Relaxed structures from a DFT study of these cases:
- solid Ir(hfac)3; molecular crystal, 4 formula units per primitive cell, hypothetical packing copied from the Cr analogue
- gaseous Ir(hfac)3; 4 formula units per primitive cell, hypothetical packing copied from the Cr analogue

They can include metastable forms, forms that only their symmetry keeps from distorting, and reference structures, such as a clean host or a free molecule. Many lattices were held, and may come from another functional.

The crystal (IrC15H3O6F18), relaxed in rev-vdW-DF2 with the lattice free:
{"group": "P2_1/c", "cell": {"a": 8.735, "b": 13.03, "c": 20.602, "beta": 112.59}, "sites": [["C", "4e", 0.0345, 0.2088, 0.2475], ["C", "4e", 0.0466, 0.6329, 0.3014], ["C", "4e", 0.1841, 0.7479, 0.1036], ["C", "4e", 0.2056, 0.2125, 0.2852], ["C", "4e", 0.2138, 0.6381, 0.6238], ["C", "4e", 0.2336, 0.643, 0.3441], ["C", "4e", 0.2417, 0.0661, 0.6467], ["C", "4e", 0.2441, 0.5694, 0.5781], ["C", "4e", 0.2747, 0.5748, 0.9278], ["C", "4e", 0.2772, 0.0352, 0.0916], ["C", "4e", 0.2808, 0.2026, 0.8396], ["C", "4e", 0.2897, 0.1025, 0.0327], ["C", "4e", 0.3342, 0.5559, 0.8679], ["C", "4e", 0.4277, 0.0437, 0.6686], ["C", "4e", 0.4976, 0.0634, 0.6191], ["F", "4e", 0.0496, 0.7114, 0.114], ["F", "4e", 0.1335, 0.1323, 0.9891], ["F", "4e", 0.1415, 0.6382, 0.9069], ["F", "4e", 0.1548, 0.0382, 0.5789], ["F", "4e", 0.1609, 0.7307, 0.0357], ["F", "4e", 0.1656, 0.1367, 0.8437], ["F", "4e", 0.1764, 0.0172, 0.6879], ["F", "4e", 0.2193, 0.1693, 0.6518], ["F", "4e", 0.2273, 0.0162, 0.4474], ["F", "4e", 0.2624, 0.6552, 0.4137], ["F", "4e", 0.3, 0.7252, 0.3236], ["F", "4e", 0.3171, 0.5584, 0.3381], ["F", "4e", 0.3177, 0.6913, 0.1448], ["F", "4e", 0.3574, 0.0512, 0.993], ["F", "4e", 0.3611, 0.2449, 0.9045], ["F", "4e", 0.3793, 0.1885, 0.0577], ["F", "4e", 0.3944, 0.6161, 0.9856], ["F", "4e", 0.3945, 0.148, 0.8235], ["H", "4e", 0.0402, 0.7303, 0.7434], ["H", "4e", 0.2407, 0.5991, 0.5281], ["H", "4e", 0.4144, 0.0876, 0.5669], ["Ir", "4e", 0.2576, 0.0205, 0.2279], ["O", "4e", 0.0134, 0.0515, 0.1821], ["O", "4e", 0.2085, 0.6202, 0.6842], ["O", "4e", 0.2125, 0.5324, 0.8105], ["O", "4e", 0.2921, 0.0869, 0.1466], ["O", "4e", 0.3185, 0.1525, 0.2815], ["O", "4e", 0.4981, 0.011, 0.7318]]}

A free molecule (15 C, 18 F, 3 H, 1 Ir and 6 O atoms), relaxed in rev-vdW-DF2:
43
pbc="F F F"
H 2.55 0.852 -3.414
H -2.813 -3.325 -0.082
H 0.249 2.491 3.52
F 2.05 -2.714 -3.239
F 3.574 -1.208 -3.727
F 3.666 -2.28 -1.813
F -0.002 3.528 -3.057
F 2.019 3.085 -3.794
F 1.743 3.944 -1.789
F -2.247 -4.413 1.897
F -1.573 -2.868 3.306
F -0.101 -4.122 2.261
F -2.469 -2.072 -3.423
F -3.985 -2.854 -2.038
F -3.906 -0.705 -2.475
F 3.377 0.523 3.173
F 3.487 2.379 2.002
F 2.52 2.379 3.974
F -1.975 3.09 3.786
F -3.143 1.33 3.178
F -2.99 3.066 1.839
O 1.293 -1.148 -1.051
O 0.276 1.65 -1.1
O -0.277 -1.58 1.218
O -1.456 -0.525 -1.302
O 1.546 0.527 1.149
O -1.394 0.999 1.022
C 1.908 0.635 -2.565
C -2.105 -2.5 -0.068
C 0.186 1.863 2.635
C 1.936 -0.664 -2.051
C 1.118 1.673 -2.068
C -1.211 -2.433 1.003
C -2.156 -1.586 -1.123
C 1.374 1.311 2.151
C -1.075 1.67 2.068
C 2.824 -1.724 -2.718
C 1.221 3.072 -2.694
C -1.287 -3.479 2.125
C -3.149 -1.809 -2.273
C 2.703 1.651 2.842
C -2.307 2.305 2.728
Ir -0.002 -0.015 -0.012

A free molecule (15 C, 18 F, 3 H, 1 Ir and 6 O atoms), relaxed in rev-vdW-DF2:
43
pbc="F F F"
H 2.858 -3.254 -0.284
H -2.045 0.771 3.75
H -0.813 2.483 -3.466
F 4.288 -0.575 1.786
F 3.019 -1.846 3.052
F 4.269 -2.75 1.488
F -0.155 -4.13 -2.197
F 2.021 -4.411 -2.113
F 1.16 -2.911 -3.467
F -1.492 3.925 2.051
F 0.372 3.468 3.122
F -1.566 3.022 4.052
F -1.498 -2.797 3.431
F -2.934 -1.324 4.2
F -3.329 -2.352 2.301
F 2.566 3.22 -2.225
F 2.665 1.468 -3.547
F 1.335 3.145 -4.041
F -3.125 2.319 -3.586
F -3.855 2.162 -1.52
F -3.742 0.369 -2.787
O 1.635 -0.458 1.075
O 0.143 -1.565 -1.252
O -0.172 1.654 1.128
O -1.1 -1.175 1.204
O 1.202 1.058 -1.214
O -1.708 0.486 -0.941
C 2.143 -2.44 -0.213
C -1.533 0.578 2.811
C -0.61 1.861 -2.599
C 2.328 -1.504 0.807
C 1.106 -2.406 -1.148
C -0.856 1.644 2.213
C -1.601 -0.717 2.293
C 0.723 1.716 -2.206
C -1.7 1.267 -1.959
C 3.495 -1.675 1.79
C 1.036 -3.484 -2.24
C -0.887 3.029 2.876
C -2.355 -1.806 3.07
C 1.831 2.402 -3.018
C -3.121 1.534 -2.478
Ir 0 0 0
